Relaxed crystal structures

CsGaH3 (P-3m1), relaxed in r2SCAN:
{"group": "P-3m1", "cell": {"a": 6.169, "c": 6.577}, "sites": [["Cs", "2d", "1/3", "2/3", 0.693], ["Ga", "2c", 0, 0, 0.1861], ["H", "6i", 0.1385, 0.8615, 0.2848]]}

Cs3GaSe3 (C2/m), relaxed in r2SCANh:
{"group": "C2/m", "cell": {"a": 9.558, "b": 14.131, "c": 8.49, "beta": 104.54}, "sites": [["Cs", "4g", 0, 0.2547, 0], ["Cs", "4h", 0, 0.1774, 0.5], ["Cs", "4i", 0.6128, 0, 0.3463], ["Ga", "4i", 0.1606, 0, 0.1511], ["Se", "8j", 0.2848, 0.1381, 0.2744], ["Se", "4i", 0.0997, 0, 0.8481]]}

CsGaSe2 (I-42d), relaxed in r2SCAN:
{"group": "I-42d", "cell": {"a": 7.65, "c": 8.879}, "sites": [["Ga", "4a", 0, 0, 0], ["Cs", "4b", 0, 0, 0.5], ["Se", "8d", 0.1331, 0.25, 0.125]]}

K2CuGaS3 (C2/m), relaxed in r2SCANh:
{"group": "C2/m", "cell": {"a": 9.11, "b": 13.059, "c": 6.355, "beta": 97.5}, "sites": [["Cu", "4e", 0.25, 0.25, 0], ["K", "4h", 0, 0.1977, 0.5], ["K", "4i", 0.6013, 0, 0.2825], ["Ga", "4i", 0.1561, 0, 0.1279], ["S", "8j", 0.2989, 0.1367, 0.2429], ["S", "4i", 0.0769, 0, 0.7714]]}

Cs2Cu3GaS4 (Ibam), relaxed in r2SCAN:
{"group": "Ibam", "cell": {"a": 5.637, "b": 11.195, "c": 14.126}, "sites": [["Cs", "8j", 0.2342, 0.3725, 0], ["Ga", "4a", 0, 0, 0.25], ["Cu", "4b", 0.5, 0, 0.25], ["Cu", "8g", 0, 0.2698, 0.25], ["S", "16k", 0.2306, 0.1226, 0.1568]]}

Cu12Ga5Al7S24 (P1), relaxed in r2SCAN:
{"group": "P1", "cell": {"a": 9.852, "b": 8.903, "c": 11.622, "alpha": 88.13, "beta": 82.74, "gamma": 118.1}, "sites": [["Al", "1a", 0.807, 0.318, 0.318], ["Ga", "1a", 0.4738, 0.651, 0.6514], ["Ga", "1a", 0.141, 0.9847, 0.9849], ["Ga", "1a", 0.1938, 0.9313, 0.4319], ["Ga", "1a", 0.8602, 0.2645, 0.7654], ["Ga", "1a", 0.5266, 0.5977, 0.0986], ["Al", "1a", 0.1398, 0.2341, 0.2344], ["Al", "1a", 0.807, 0.5677, 0.5675], ["Al", "1a", 0.4737, 0.9009, 0.9009], ["Al", "1a", 0.1929, 0.1816, 0.6814], ["Al", "1a", 0.8593, 0.5149, 0.0149], ["Al", "1a", 0.5262, 0.8484, 0.3481], ["Cu", "1a", 0.1347, 0.4827, 0.4894], ["Cu", "1a", 0.8019, 0.8162, 0.8226], ["Cu", "1a", 0.4682, 0.1488, 0.1566], ["Cu", "1a", 0.8602, 0.7575, 0.2644], ["Cu", "1a", 0.5274, 0.0918, 0.5977], ["Cu", "1a", 0.1935, 0.4245, 0.9311], ["Cu", "1a", 0.4676, 0.4, 0.406], ["Cu", "1a", 0.1346, 0.7338, 0.7397], ["Cu", "1a", 0.801, 0.067, 0.0739], ["Cu", "1a", 0.8606, 0.0075, 0.513], ["Cu", "1a", 0.5271, 0.3404, 0.8465], ["Cu", "1a", 0.1931, 0.6732, 0.1799], ["S", "1a", 0.6833, 0.0702, 0.4393], ["S", "1a", 0.3488, 0.401, 0.7749], ["S", "1a", 0.0156, 0.7346, 0.108], ["S", "1a", 0.0676, 0.6828, 0.5568], ["S", "1a", 0.7342, 0.0161, 0.8905], ["S", "1a", 0.4004, 0.349, 0.2232], ["S", "1a", 0.0173, 0.9873, 0.3563], ["S", "1a", 0.6842, 0.3212, 0.6897], ["S", "1a", 0.3504, 0.6543, 0.0231], ["S", "1a", 0.069, 0.9363, 0.8047], ["S", "1a", 0.7365, 0.2712, 0.1398], ["S", "1a", 0.4022, 0.6028, 0.4711], ["S", "1a", 0.0132, 0.2342, 0.612], ["S", "1a", 0.6798, 0.5675, 0.9454], ["S", "1a", 0.3461, 0.9001, 0.2786], ["S", "1a", 0.7372, 0.5098, 0.3893], ["S", "1a", 0.4031, 0.8455, 0.7227], ["S", "1a", 0.0694, 0.1785, 0.0562], ["S", "1a", 0.3457, 0.1534, 0.5304], ["S", "1a", 0.012, 0.4866, 0.8639], ["S", "1a", 0.6786, 0.8194, 0.1973], ["S", "1a", 0.7382, 0.7608, 0.6375], ["S", "1a", 0.4053, 0.0941, 0.9713], ["S", "1a", 0.0681, 0.425, 0.3044]]}
